Relaxed surfaces of CuHf4S8 (F-43m)

Miller indices refer to the conventional cell with roughly a = 10.3 Å. A slab's termination, or an adsorbate's site, needn't be the most stable one. Unless it was free, the lattice is the bulk crystal's, which may come from another functional.

A (100) slab with OH added as an adsorbate (Cu2HHf8OS16), relaxed in RPBE with the first 13 atoms held:
28
Lattice="7.4213 0 0 0 7.4213 0 0 0 22.9543" pbc="T T F"
S 2.011 0 6.139
S 5.41 0 6.139
S 2.001 3.711 6.37
S 5.421 3.711 6.37
Hf 3.711 1.802 6.643
Hf 3.711 5.619 6.643
Cu 0 0 7.3
S 0 1.889 8.897
S 0 5.532 8.897
Hf 1.812 3.711 8.967
Hf 5.61 3.711 8.967
S 3.711 1.919 9.052
S 3.711 5.502 9.052
S 5.616 7.419 11.369
S 1.807 3.71 11.547
S 5.614 3.712 11.5
S 1.751 0.003 11.61
Hf 0.042 1.816 11.576
Hf 0.042 5.603 11.573
Cu 3.715 3.717 13.05
Hf 5.349 7.417 13.784
S 7.237 1.747 14.079
S 7.246 5.668 14.077
S 3.652 1.737 14.252
S 3.65 5.678 14.29
Hf 1.78 7.415 14.407
O 1.556 0.054 16.312
H 1.183 0.425 17.119
